Relaxed structures: Pm-3m CsCl(110) on F-43m BeSe(110)

3 cells of CsCl(110) on 4 of BeSe(110), with [1-11] along [1-10]; the film is strained by +2.9% and +2.9% in the plane and −2.0% along its normal. The learned potential PET-MAD placed the film on the substrate, for up to three pairs of terminations. DFT then relaxed up to 6 Å on each side of the interface, with the rest of the substrate held and the rest of the film rigid, and the same atoms of each slab alone.

The interface (40 Be, 21 Cl, 21 Cs and 40 Se atoms), relaxed in r2SCAN+rVV10:
122
Lattice="7.291 0 0 0 10.311 0 0 0 50.4" pbc="T T F"
Se 0.002 1.208 6.713
Se 3.648 1.208 6.713
Se 0.002 6.363 6.713
Se 3.648 6.363 6.713
Be 1.825 2.209 7.261
Be 5.47 2.209 7.261
Be 1.825 7.365 7.261
Be 5.47 7.365 7.261
Be 0.003 0.011 8.591
Be 3.648 0.011 8.591
Be 0.003 5.167 8.591
Be 3.648 5.167 8.591
Se 1.824 3.871 8.653
Se 5.47 3.871 8.653
Se 1.824 9.027 8.653
Se 5.47 9.027 8.653
Se 0.001 1.28 10.46
Se 3.646 1.28 10.46
Be 1.824 2.573 10.482
Be 5.47 2.573 10.482
Se 0.001 6.436 10.46
Se 3.646 6.436 10.46
Be 1.824 7.729 10.482
Be 5.47 7.729 10.482
Be 0 0 12.282
Be 3.646 0 12.282
Se 1.823 3.867 12.282
Se 5.468 3.867 12.282
Be 0 5.155 12.282
Be 3.646 5.155 12.282
Se 1.823 9.022 12.282
Se 5.468 9.022 12.282
Se 0 1.289 14.104
Se 3.646 1.289 14.104
Be 1.823 2.578 14.104
Be 5.468 2.578 14.104
Se 0 6.444 14.104
Se 3.646 6.444 14.104
Be 1.823 7.733 14.104
Be 5.468 7.733 14.104
Be 0 0 15.927
Be 3.646 0 15.927
Se 1.823 3.867 15.927
Se 5.468 3.867 15.927
Be 0 5.155 15.927
Be 3.646 5.155 15.927
Se 1.823 9.022 15.927
Se 5.468 9.022 15.927
Se 0 1.289 17.75
Se 3.646 1.289 17.75
Be 1.823 2.578 17.75
Be 5.468 2.578 17.75
Se 0 6.444 17.75
Se 3.646 6.444 17.75
Be 1.823 7.733 17.75
Be 5.468 7.733 17.75
Be 3.641 0.001 19.554
Se 1.821 3.855 19.584
Se 5.473 3.85 19.58
Be 3.649 5.146 19.556
Be 0 5.154 19.554
Se 1.824 9.011 19.579
Se 5.465 9.016 19.58
Be 0.002 10.308 19.564
Se 0.006 1.281 21.415
Se 3.639 1.303 21.387
Se 3.65 6.44 21.392
Se 7.29 6.463 21.38
Be 1.838 7.742 21.447
Be 5.466 7.746 21.45
Be 1.81 2.596 21.464
Be 5.473 2.579 21.453
Be 3.636 4.816 22.826
Be 7.267 4.823 22.775
Be 3.659 9.952 22.757
Be 0.027 9.968 22.867
Se 1.794 3.812 23.346
Se 5.459 3.789 23.313
Se 1.857 8.924 23.33
Se 5.477 8.945 23.327
Cl 5.449 6.21 26.542
Cs 1.793 6.262 26.585
Cl 0.498 9.736 26.633
Cl 3.092 2.74 26.7
Cs 6.727 2.771 26.669
Cs 4.184 9.684 26.726
Cl 0.603 4.535 29.417
Cs 4.247 4.512 29.412
Cl 2.993 7.932 29.42
Cs 6.653 7.936 29.417
Cs 1.794 1.083 29.466
Cl 5.459 1.065 29.474
Cl 3.017 2.792 32.275
Cs 6.663 2.792 32.275
Cs 1.802 6.229 32.275
Cl 5.448 6.229 32.275
Cl 0.587 9.666 32.275
Cs 4.233 9.666 32.275
Cs 1.802 1.073 35.111
Cl 5.448 1.073 35.111
Cl 0.587 4.51 35.111
Cs 4.233 4.51 35.111
Cl 3.017 7.947 35.111
Cs 6.663 7.947 35.111
Cl 3.017 2.792 37.948
Cs 6.663 2.792 37.948
Cs 1.802 6.229 37.948
Cl 5.448 6.229 37.948
Cl 0.587 9.666 37.948
Cs 4.233 9.666 37.948
Cs 1.814 1.082 40.795
Cl 5.439 1.068 40.8
Cl 0.578 4.505 40.8
Cs 4.244 4.519 40.795
Cl 3.009 7.942 40.8
Cs 6.675 7.956 40.795
Cl 3.016 2.79 43.613
Cs 6.663 2.792 43.62
Cs 1.803 6.229 43.62
Cl 5.447 6.227 43.613
Cl 0.586 9.664 43.613
Cs 4.233 9.666 43.62

The strained slab of Pm-3m CsCl(110) alone (21 Cl and 21 Cs atoms), relaxed in r2SCAN+rVV10:
42
Lattice="7.291 0 0 0 10.311 0 0 0 30.24" pbc="T T F"
Cl 3.007 2.788 6.611
Cs 6.664 2.793 6.601
Cs 1.803 6.23 6.603
Cl 5.442 6.219 6.615
Cl 0.587 9.658 6.615
Cs 4.237 9.665 6.603
Cs 1.807 1.067 9.427
Cl 5.445 1.065 9.418
Cl 0.599 4.505 9.415
Cs 4.235 4.501 9.422
Cl 3.023 7.943 9.412
Cs 6.678 7.939 9.423
Cl 3.02 2.786 12.294
Cs 6.665 2.786 12.294
Cs 1.804 6.223 12.294
Cl 5.45 6.223 12.294
Cl 0.589 9.66 12.294
Cs 4.235 9.66 12.294
Cs 1.804 1.067 15.13
Cl 5.45 1.067 15.13
Cl 0.589 4.504 15.13
Cs 4.235 4.504 15.13
Cl 3.02 7.941 15.13
Cs 6.665 7.941 15.13
Cl 3.02 2.786 17.966
Cs 6.665 2.786 17.966
Cs 1.804 6.223 17.966
Cl 5.45 6.223 17.966
Cl 0.589 9.66 17.966
Cs 4.235 9.66 17.966
Cs 1.816 1.076 20.813
Cl 5.441 1.062 20.819
Cl 0.581 4.499 20.819
Cs 4.247 4.513 20.813
Cl 3.011 7.936 20.819
Cs 6.677 7.95 20.813
Cl 3.019 2.784 23.631
Cs 6.666 2.786 23.639
Cs 1.805 6.223 23.639
Cl 5.449 6.22 23.631
Cl 0.588 9.658 23.631
Cs 4.235 9.66 23.639
